Relaxed structures from a DFT study of the reaction C3H8(g) → CH(CH3)2* + H* (dissociative adsorption; CH(CH3)2 goes to the Ga rest atom and H to the Ga adatom) at an adatom and the nearest rest atom (bare Ga and bare Ga) on clean GaN(0001)-2×2 with Ga adatoms

They can include metastable forms and reference structures, such as a clean host or a free molecule. Learned potentials proposed many of the starting structures, and made any amorphous part.

A slab (B3C3F9Ga51H17N48), relaxed in r2SCAN+rVV10 with the first 45 atoms held:
131
Lattice="11.0051 0 0 -5.5026 9.5307 0 0 0 30" pbc="T T F"
F 3.091 1.156 6
F 8.459 2.099 6
F -0.544 3.099 6
F -2.412 4.332 6
F 2.956 5.276 6
F 4.958 6.276 6
F 3.091 7.509 6
F -2.546 8.453 6
F -0.544 9.453 6
B 3.668 0 6.457
B -1.834 3.177 6.457
B 3.668 6.354 6.457
H 9.171 0 6.987
H 0.917 1.588 6.987
H 6.42 1.588 6.987
H 3.668 3.177 6.987
H 0.917 4.765 6.987
H 6.42 4.765 6.987
H -1.834 6.354 6.987
H -4.585 7.942 6.987
H 0.917 7.942 6.987
N 3.668 0 7.997
N 9.171 0 7.997
N 0.917 1.588 7.997
N 6.42 1.588 7.997
N -1.834 3.177 7.997
N 3.668 3.177 7.997
N 0.917 4.765 7.997
N 6.42 4.765 7.997
N -1.834 6.354 7.997
N 3.668 6.354 7.997
N -4.585 7.942 7.997
N 0.917 7.942 7.997
Ga 1.834 0 8.635
Ga 7.337 0 8.635
Ga -0.917 1.588 8.635
Ga 4.586 1.588 8.635
Ga 1.834 3.177 8.635
Ga 7.337 3.177 8.635
Ga -0.917 4.765 8.635
Ga 4.585 4.765 8.635
Ga -3.668 6.354 8.635
Ga 1.834 6.354 8.635
Ga -0.917 7.942 8.635
Ga 4.585 7.942 8.635
N 1.825 0.005 10.578
N -0.908 1.583 10.579
N 4.589 1.595 10.576
N 1.832 3.172 10.57
N 7.328 3.182 10.578
N -0.914 4.771 10.577
N 4.595 4.761 10.578
N 7.334 6.349 10.57
N 1.826 6.359 10.578
N -0.908 7.937 10.578
N 4.589 7.949 10.577
N 1.832 9.527 10.57
Ga 9.172 0.003 11.223
Ga 6.422 1.59 11.222
Ga 3.668 3.18 11.223
Ga 9.17 3.175 11.206
Ga 0.919 4.767 11.223
Ga -1.834 6.357 11.222
Ga 3.668 6.352 11.207
Ga -4.583 7.944 11.224
Ga 0.917 7.941 11.249
Ga -1.835 9.529 11.206
Ga 0.917 1.588 11.251
Ga 6.419 4.764 11.251
N 9.167 3.171 13.146
N 3.667 6.349 13.148
N -1.837 9.526 13.145
N 9.168 0.006 13.157
N 0.918 1.59 13.217
N 6.427 1.588 13.155
N 3.663 3.184 13.155
N 0.924 4.764 13.155
N 6.42 4.766 13.217
N -1.838 6.359 13.155
N -4.578 7.941 13.157
N 0.919 7.944 13.214
Ga 7.352 0.027 13.826
Ga 4.585 1.588 13.795
Ga 10.057 1.591 13.824
Ga 1.849 3.204 13.829
Ga 7.354 3.15 13.824
Ga -0.918 4.763 13.796
Ga 4.554 4.767 13.824
Ga 1.852 6.328 13.821
Ga -3.652 6.38 13.828
Ga -0.948 7.944 13.82
Ga 4.585 7.941 13.799
Ga -3.65 9.505 13.823
N 4.585 1.591 15.662
N -0.918 4.763 15.665
N 4.586 7.942 15.67
N 7.352 0.024 15.797
N 10.059 1.59 15.797
N 1.848 3.203 15.802
N 7.351 3.15 15.798
N 4.556 4.764 15.798
N 1.85 6.328 15.793
N -3.653 6.379 15.799
N -0.946 7.943 15.789
N -3.652 9.505 15.794
Ga 0.918 1.587 16.112
Ga 6.42 4.765 16.112
Ga 0.916 7.941 16.107
Ga 3.686 0.024 16.55
Ga 6.388 1.585 16.546
Ga 3.684 3.148 16.546
Ga -1.82 3.205 16.548
Ga 0.886 4.769 16.546
Ga -1.817 6.331 16.549
Ga 3.682 6.378 16.549
Ga 6.394 7.943 16.547
Ga 3.682 9.507 16.548
Ga 4.588 1.576 18.205
Ga -0.915 4.779 18.204
Ga 4.586 7.943 18.202
H -2.149 7.98 19.666
H -0.131 9.261 20.43
H -0.171 6.656 20.462
C -1.863 7.987 20.723
H 3.878 0.616 20.794
H -1.69 5.823 20.84
C -1.052 9.241 21.021
C -1.092 6.716 21.05
H -2.796 8.009 21.295
H -0.81 6.68 22.105
H -0.766 9.294 22.074

A slab (B3C3F9Ga51H17N48), relaxed in r2SCAN+rVV10 with the first 45 atoms held:
131
Lattice="11.0051 0 0 -5.5026 9.5307 0 0 0 30" pbc="T T F"
F 3.091 1.156 6
F 8.459 2.099 6
F -0.544 3.099 6
F -2.412 4.332 6
F 2.956 5.276 6
F 4.958 6.276 6
F 3.091 7.509 6
F -2.546 8.453 6
F -0.544 9.453 6
B 3.668 0 6.457
B -1.834 3.177 6.457
B 3.668 6.354 6.457
H 9.171 0 6.987
H 0.917 1.588 6.987
H 6.42 1.588 6.987
H 3.668 3.177 6.987
H 0.917 4.765 6.987
H 6.42 4.765 6.987
H -1.834 6.354 6.987
H -4.585 7.942 6.987
H 0.917 7.942 6.987
N 3.668 0 7.997
N 9.171 0 7.997
N 0.917 1.588 7.997
N 6.42 1.588 7.997
N -1.834 3.177 7.997
N 3.668 3.177 7.997
N 0.917 4.765 7.997
N 6.42 4.765 7.997
N -1.834 6.354 7.997
N 3.668 6.354 7.997
N -4.585 7.942 7.997
N 0.917 7.942 7.997
Ga 1.834 0 8.635
Ga 7.337 0 8.635
Ga -0.917 1.588 8.635
Ga 4.586 1.588 8.635
Ga 1.834 3.177 8.635
Ga 7.337 3.177 8.635
Ga -0.917 4.765 8.635
Ga 4.585 4.765 8.635
Ga -3.668 6.354 8.635
Ga 1.834 6.354 8.635
Ga -0.917 7.942 8.635
Ga 4.585 7.942 8.635
N 1.825 0.005 10.578
N -0.908 1.583 10.578
N 4.589 1.595 10.577
N 1.831 3.172 10.57
N 7.328 3.182 10.578
N -0.914 4.772 10.577
N 4.595 4.76 10.578
N 7.334 6.35 10.57
N 1.825 6.359 10.578
N -0.908 7.938 10.578
N 4.589 7.948 10.577
N 1.832 9.526 10.57
Ga 9.172 0.003 11.224
Ga 6.422 1.59 11.222
Ga 3.668 3.18 11.223
Ga 9.17 3.175 11.207
Ga 0.919 4.766 11.223
Ga 6.419 4.764 11.25
Ga -1.834 6.357 11.222
Ga 3.667 6.352 11.207
Ga -4.584 7.944 11.224
Ga 0.917 7.941 11.25
Ga -1.836 9.529 11.207
Ga 0.917 1.587 11.251
N 9.17 3.172 13.147
N 3.665 6.348 13.147
N -1.838 9.527 13.147
N 9.168 0.006 13.157
N 0.917 1.589 13.215
N 6.429 1.587 13.154
N 3.663 3.182 13.155
N 0.924 4.763 13.155
N 6.42 4.767 13.216
N -1.84 6.361 13.154
N -4.579 7.943 13.157
N 0.918 7.943 13.216
Ga 7.353 0.026 13.827
Ga 4.587 1.588 13.795
Ga 10.059 1.59 13.826
Ga 1.848 3.201 13.83
Ga 7.355 3.151 13.821
Ga -0.918 4.766 13.795
Ga 4.554 4.765 13.821
Ga 1.85 6.326 13.821
Ga -3.654 6.381 13.827
Ga -0.949 7.946 13.821
Ga 4.584 7.94 13.799
Ga -3.652 9.507 13.826
N 4.591 1.59 15.664
N -0.918 4.771 15.664
N 4.584 7.939 15.67
N 7.353 0.023 15.798
N 10.06 1.589 15.799
N 1.847 3.199 15.8
N 7.355 3.153 15.793
N 4.555 4.762 15.793
N 1.847 6.326 15.793
N -3.656 6.379 15.798
N -0.947 7.946 15.793
N -3.654 9.507 15.799
Ga 0.916 1.587 16.128
Ga 6.419 4.764 16.108
Ga 0.916 7.941 16.109
Ga 6.396 1.59 16.537
Ga 3.681 3.149 16.547
Ga 0.887 4.762 16.548
Ga -1.821 6.333 16.537
Ga 3.679 6.372 16.541
Ga 3.684 0.029 16.553
Ga -1.817 3.205 16.552
Ga 6.392 7.943 16.55
Ga 3.683 9.507 16.55
Ga 4.593 1.592 18.198
Ga -0.919 4.772 18.197
Ga 4.577 7.929 18.195
H 1.173 2.021 18.951
H 0.41 0.636 19.716
C 0.922 1.58 19.93
H -0.958 2.649 20.143
H 2.832 0.576 20.183
C 2.206 1.308 20.699
C -0.014 2.518 20.677
H 2.783 2.227 20.832
H 0.448 3.5 20.814
H 1.984 0.91 21.692
H -0.247 2.123 21.669

A slab (B3C3F9Ga51H17N48), relaxed in r2SCAN+rVV10 with the first 45 atoms held:
131
Lattice="11.0051 0 0 -5.5026 9.5307 0 0 0 30" pbc="T T F"
F 3.091 1.156 6
F 8.459 2.099 6
F -0.544 3.099 6
F -2.412 4.332 6
F 2.956 5.276 6
F 4.958 6.276 6
F 3.091 7.509 6
F -2.546 8.453 6
F -0.544 9.453 6
B 3.668 0 6.457
B -1.834 3.177 6.457
B 3.668 6.354 6.457
H 9.171 0 6.987
H 0.917 1.588 6.987
H 6.42 1.588 6.987
H 3.668 3.177 6.987
H 0.917 4.765 6.987
H 6.42 4.765 6.987
H -1.834 6.354 6.987
H -4.585 7.942 6.987
H 0.917 7.942 6.987
N 3.668 0 7.997
N 9.171 0 7.997
N 0.917 1.588 7.997
N 6.42 1.588 7.997
N -1.834 3.177 7.997
N 3.668 3.177 7.997
N 0.917 4.765 7.997
N 6.42 4.765 7.997
N -1.834 6.354 7.997
N 3.668 6.354 7.997
N -4.585 7.942 7.997
N 0.917 7.942 7.997
Ga 1.834 0 8.635
Ga 7.337 0 8.635
Ga -0.917 1.588 8.635
Ga 4.586 1.588 8.635
Ga 1.834 3.177 8.635
Ga 7.337 3.177 8.635
Ga -0.917 4.765 8.635
Ga 4.585 4.765 8.635
Ga -3.668 6.354 8.635
Ga 1.834 6.354 8.635
Ga -0.917 7.942 8.635
Ga 4.585 7.942 8.635
N 1.825 0.005 10.578
N -0.907 1.583 10.578
N 4.589 1.594 10.577
N 1.831 3.172 10.57
N 7.329 3.182 10.578
N -0.914 4.771 10.577
N 4.594 4.76 10.578
N 1.825 6.359 10.578
N 7.334 6.35 10.57
N -0.908 7.938 10.578
N 4.589 7.949 10.577
N 1.833 9.526 10.57
Ga 9.172 0.003 11.224
Ga 6.422 1.59 11.221
Ga 3.668 3.179 11.223
Ga 9.171 3.174 11.207
Ga 0.919 4.766 11.223
Ga 6.419 4.764 11.249
Ga -1.834 6.357 11.222
Ga 3.667 6.352 11.205
Ga -4.583 7.945 11.224
Ga 0.917 7.942 11.249
Ga -1.836 9.529 11.207
Ga 0.917 1.587 11.252
N 9.171 3.171 13.149
N 3.665 6.348 13.146
N -1.839 9.527 13.147
N 9.169 0.006 13.158
N 0.918 1.589 13.217
N 6.429 1.587 13.153
N 3.662 3.181 13.156
N 0.924 4.762 13.156
N 6.42 4.766 13.214
N -1.839 6.36 13.155
N -4.578 7.943 13.157
N 0.917 7.944 13.215
Ga 7.354 0.026 13.826
Ga 4.587 1.587 13.795
Ga 10.061 1.591 13.83
Ga 1.848 3.2 13.833
Ga 7.355 3.151 13.82
Ga -0.918 4.766 13.797
Ga 4.554 4.765 13.82
Ga 1.85 6.327 13.819
Ga -3.654 6.381 13.825
Ga -0.949 7.946 13.821
Ga 4.585 7.939 13.796
Ga -3.653 9.507 13.829
N 4.591 1.586 15.663
N -0.918 4.77 15.667
N 4.583 7.937 15.667
N 7.354 0.023 15.796
N 10.061 1.589 15.805
N 1.848 3.2 15.804
N 7.354 3.153 15.79
N 4.555 4.761 15.791
N 1.845 6.327 15.79
N -3.657 6.379 15.795
N -0.948 7.947 15.792
N -3.656 9.507 15.803
Ga 0.918 1.588 16.139
Ga 6.418 4.764 16.107
Ga 0.915 7.942 16.108
Ga 6.396 1.59 16.537
Ga 0.887 4.766 16.545
Ga -1.823 6.337 16.541
Ga 3.676 6.369 16.537
Ga 6.39 7.94 16.548
Ga 3.685 9.502 16.549
Ga 3.684 0.029 16.555
Ga 3.685 3.148 16.551
Ga -1.821 3.205 16.552
Ga 4.599 1.592 18.198
Ga -0.925 4.778 18.196
Ga 4.575 7.922 18.195
H 1.115 2.285 18.857
H 1.092 0.557 19.235
H 9.82 1.576 19.543
C 0.991 1.556 19.675
H 3.086 1.617 20.275
C -0.396 1.715 20.283
C 2.091 1.778 20.703
H -0.516 2.711 20.719
H -0.55 0.987 21.084
H 2.059 2.794 21.101
H 1.983 1.083 21.54
